Relaxed surfaces of SrLiCd4 (P-6m2)

Miller indices refer to the conventional cell with roughly a = 6.0 Å, c = 4.7 Å. A slab's termination, or an adsorbate's site, needn't be the most stable one. Unless it was free, the lattice is the bulk crystal's, which may come from another functional.

A (10-10) slab (12 Cd, 3 Li and 3 Sr atoms), relaxed in r2SCAN with the first 6 atoms held:
18
Lattice="4.7096 0 0 0 5.9768 0 0 0 29.2317" pbc="T T F"
Li 0 2.988 12.876
Cd 2.355 1.519 13.724
Cd 2.355 4.457 13.724
Cd 0 0 14.601
Sr 0 2.988 16.327
Cd 2.355 0 16.356
Li 0 0 7.695
Cd 2.355 1.41 8.715
Cd 2.355 4.567 8.715
Cd 0 2.988 9.222
Sr 0 0 11.131
Cd 2.355 2.988 11.212
Li 0 0 18.038
Cd 2.355 1.438 18.917
Cd 2.355 4.539 18.917
Cd 0 2.988 19.733
Sr 0 0 21.441
Cd 2.355 2.988 21.548

A (10-10) slab (12 Cd, 3 Li and 3 Sr atoms), relaxed in r2SCAN with the first 6 atoms held:
18
Lattice="4.7096 0 0 0 5.9768 0 0 0 29.2028" pbc="T T F"
Cd 2.355 0 12.905
Sr 0 2.988 12.876
Li 0 0 14.601
Cd 2.355 1.469 15.45
Cd 2.355 4.508 15.45
Cd 0 2.988 16.327
Cd 2.355 2.988 7.728
Sr 0 0 7.77
Li 0 2.988 9.494
Cd 2.355 1.497 10.248
Cd 2.355 4.48 10.248
Cd 0 0 11.179
Sr 0 0 18.029
Cd 2.355 2.988 18.101
Li 0 2.988 20.163
Cd 2.355 1.478 20.585
Cd 2.355 4.499 20.585
Cd 0 0 21.337

A (10-11) slab (20 Cd, 5 Li and 5 Sr atoms), relaxed in r2SCAN with the first 13 atoms held:
30
Lattice="5.9768 0 0 2.9884 6.998 0 0 0 31.6561" pbc="T T F"
Cd 2.988 4.446 12.345
Sr 5.977 3.17 13.506
Cd 4.508 6.679 13.496
Cd 7.446 6.679 13.496
Li 2.988 1.893 14.667
Cd 2.988 4.733 15.267
Cd 5.977 0.617 15.828
Cd 1.519 2.851 16.979
Cd 4.457 2.851 16.979
Sr 5.977 6.339 16.989
Li 2.988 5.063 18.15
Cd 5.977 0.904 18.75
Cd 5.977 3.787 19.312
Li 5.977 2.703 7.661
Cd 5.977 5.711 8.493
Cd 2.988 1.493 8.685
Cd 4.516 3.583 9.966
Cd 7.438 3.583 9.966
Sr 5.977 0.113 10.115
Li 5.977 5.696 11.336
Cd 2.988 1.567 11.756
Sr 2.988 2.486 20.416
Cd 4.455 5.99 20.443
Cd 7.499 5.99 20.443
Li 5.977 1.146 21.592
Cd 5.977 4.024 22.295
Cd 5.977 6.881 22.789
Cd 1.507 2.091 23.842
Cd 4.47 2.091 23.842
Sr 2.988 5.445 23.781

A (11-21) slab (40 Cd, 10 Li and 10 Sr atoms), relaxed in r2SCAN with the first 14 atoms held:
60
Lattice="7.6094 0 0 -1.1354 15.1763 0 0 0 28.0164" pbc="T T F"
Cd 4.998 2.463 12.747
Cd 4.43 10.051 12.747
Cd 2.611 1.088 14.029
Li 0 2.354 14.008
Sr 2.347 4.883 14.008
Cd 6.152 4.863 13.987
Cd 4.694 7.413 14.008
Cd 2.044 8.676 14.029
Li -0.568 9.942 14.008
Sr 1.78 12.471 14.008
Cd 5.584 12.452 13.987
Cd 4.127 15.001 14.008
Cd -0.264 7.346 15.27
Cd -0.832 14.934 15.27
Cd 7.111 0.365 8.103
Li 1.59 7.525 8.702
Li 1.155 15.077 8.689
Cd 0.913 2.657 8.916
Sr 4.727 2.702 9.016
Cd 7.1 5.291 9.013
Cd 4.573 6.558 9.05
Cd 0.211 10.107 9.016
Cd 6.539 12.804 8.957
Cd 3.846 13.96 8.964
Sr 4.225 10.196 9.065
Cd 2.163 5.12 10.099
Cd 1.59 12.681 10.173
Cd 3.182 7.552 11.398
Cd 2.655 15.16 11.399
Cd 2.367 2.565 11.5
Cd 7.297 3.752 11.529
Sr -0.526 7.578 11.523
Cd 1.8 10.133 11.52
Li 4.13 12.629 11.531
Sr -1.055 15.149 11.549
Li 4.675 5.025 11.557
Cd 6.746 11.395 11.55
Sr 4.656 9.834 16.447
Cd 1.457 2.165 16.455
Sr 5.247 2.23 16.516
Cd 0.055 4.736 16.479
Li 2.345 7.223 16.508
Cd 0.862 9.736 16.491
Cd -0.566 12.315 16.527
Li 1.728 14.814 16.467
Cd 4.98 5.934 16.636
Cd 4.363 13.522 16.611
Cd 2.627 4.666 17.856
Cd 1.984 12.32 17.901
Cd 2.884 2.033 19.021
Cd 0.091 3.166 18.999
Sr -0.008 7.04 19.005
Cd 2.368 9.633 19.022
Sr -0.687 14.753 18.964
Cd 3.237 14.824 18.964
Cd 3.726 6.995 19.093
Cd -0.323 10.857 19.103
Li 4.449 12.038 19.252
Li 4.986 4.252 19.428
Cd 5.111 9.277 19.9

A (11-20) slab (20 Cd, 5 Li and 5 Sr atoms), relaxed in r2SCAN with the first 12 atoms held:
30
Lattice="4.7096 0 0 0 10.3521 0 0 0 28.8728" pbc="T T F"
Cd 2.355 2.574 12.208
Cd 2.355 7.75 12.157
Cd 2.355 0.029 13.677
Li 0 1.725 13.677
Sr 0 5.176 13.677
Cd 0 8.627 13.677
Cd 2.355 2.574 15.146
Cd 2.355 7.75 15.196
Sr 0 0 16.665
Cd 0 3.451 16.665
Cd 2.355 5.205 16.665
Li 0 6.901 16.665
Li 0 1.545 7.684
Sr 0 5.222 7.899
Cd 0 8.735 7.933
Cd 2.355 10.347 8.129
Cd 2.355 2.735 8.959
Cd 2.355 7.594 9.115
Cd 0 3.412 10.71
Cd 2.355 5.193 10.718
Li 0 6.93 10.75
Sr 0 0.038 10.802
Cd 2.355 2.528 18.134
Cd 2.355 7.748 18.073
Cd 2.355 0.008 19.502
Sr 0 5.223 19.664
Cd 0 8.704 19.749
Li 0 1.552 19.835
Cd 2.355 2.971 20.976
Cd 2.355 7.421 21.012

A (20-21) slab (20 Cd, 5 Li and 5 Sr atoms), relaxed in r2SCAN with the first 11 atoms held:
30
Lattice="5.9768 0 0 2.9884 10.7477 0 0 0 25.9846" pbc="T T F"
Sr 5.977 4.127 11.48
Cd 2.988 9.086 12.236
Cd 1.519 0.824 12.602
Cd 4.457 0.824 12.602
Cd 2.988 6.177 12.64
Li 2.988 3.297 12.992
Sr 5.977 8.255 13.748
Cd 5.977 2.466 14.504
Cd 1.519 4.952 14.87
Cd 4.457 4.952 14.87
Cd 2.988 10.305 14.908
Cd 2.988 0.849 7.666
Cd 1.397 3.198 8.197
Cd 4.579 3.198 8.197
Li 5.977 5.807 8.337
Cd 5.977 8.863 8.253
Sr 2.988 10.741 9.198
Cd 2.988 5.035 9.815
Cd 4.517 7.431 10.338
Cd 7.436 7.431 10.338
Cd 2.988 2.055 10.443
Li 5.977 9.907 10.881
Li 2.988 7.402 15.212
Sr 2.988 1.551 15.943
Cd 5.977 6.591 16.809
Cd 4.503 9.056 17.119
Cd 7.451 9.056 17.119
Cd 5.977 3.651 17.237
Li 5.977 0.78 17.719
Sr 2.988 5.597 18.054

A (30-31) slab (28 Cd, 7 Li and 7 Sr atoms), relaxed in r2SCAN with the first 18 atoms held:
42
Lattice="5.9768 0 0 2.9884 15.0471 0 0 0 25.9032" pbc="T T F"
Cd 2.988 6.623 10.94
Cd 1.519 1.326 11.709
Cd 4.457 1.326 11.709
Li 2.988 3.829 11.723
Sr 5.977 8.844 11.723
Cd 2.988 13.86 11.723
Cd 2.988 11.046 12.56
Cd 5.977 3.235 13.343
Cd 1.519 5.748 13.329
Cd 4.457 5.748 13.329
Li 2.988 8.251 13.343
Sr 5.977 13.267 13.343
Cd 5.977 0.421 14.18
Cd 4.457 10.17 14.949
Cd 7.496 10.17 14.949
Sr 2.988 2.642 14.963
Cd 5.977 7.657 14.963
Li 2.988 12.673 14.963
Cd 5.976 13.373 7.917
Li 5.98 10.037 8.381
Cd 2.982 4.842 8.509
Sr 5.976 0.193 8.597
Cd 4.567 7.364 8.587
Cd 7.385 7.364 8.586
Cd 2.987 2.126 9.253
Cd 2.987 9.498 9.865
Sr 5.975 4.381 10.117
Cd 4.514 11.948 10.089
Cd 7.44 11.948 10.087
Li 5.976 14.483 10.322
Cd 5.977 4.833 15.835
Sr 2.989 7.063 16.533
Cd 5.977 12.069 16.604
Cd 4.465 14.503 16.613
Cd 7.489 14.504 16.616
Li 5.977 1.899 16.996
Cd 5.981 9.258 17.495
Cd 2.988 1.545 18.011
Sr 2.989 11.259 18.018
Cd 1.55 4.133 18.171
Cd 4.426 4.134 18.172
Li 5.977 6.604 18.523

A (21-32) slab (28 Cd, 7 Li and 7 Sr atoms), relaxed in r2SCAN with the first 15 atoms held:
42
Lattice="7.6094 0 0 1.7795 12.724 0 0 0 25.432" pbc="T T F"
Cd 7.345 3.716 10.981
Cd 4.391 10.06 10.956
Cd 4.694 4.958 11.211
Sr 7.042 7.437 11.713
Cd 3.237 7.461 11.696
Li 1.78 9.917 12.214
Cd 2.044 4.773 12.461
Cd 6.778 11.153 12.486
Cd 4.127 12.396 12.716
Cd 0.89 2.174 13.201
Sr 4.694 2.151 13.218
Li 7.042 4.63 13.719
Cd 4.43 5.867 13.991
Cd 9.085 12.211 13.966
Cd 1.78 7.109 14.221
Li 5.2 0.376 7.641
Cd 2.408 1.645 8.153
Cd 7.425 2.671 8.164
Cd 7.527 7.753 8.25
Cd 6.145 5.322 8.653
Sr 2.281 5.246 8.767
Li 4.744 7.984 9.032
Cd 4.852 2.673 9.353
Cd 2.067 9.071 9.477
Cd 6.989 10.285 9.56
Cd 3.858 0.033 10.171
Sr 7.554 0.025 10.32
Li 2.391 2.483 10.856
Sr 4.178 9.533 14.698
Cd 7.935 9.611 14.655
Li 6.532 12.101 15.11
Cd 6.768 6.821 15.539
Cd 2.077 0.605 15.575
Cd 7.061 1.85 15.722
Sr 1.889 4.237 16.149
Cd 5.508 4.257 16.224
Cd 4.455 1.641 16.866
Cd 1.703 8.091 16.972
Li 4.386 6.925 17.131
Cd 6.53 9.152 17.244
Cd 5.192 11.62 17.514
Sr 9.04 11.612 17.508
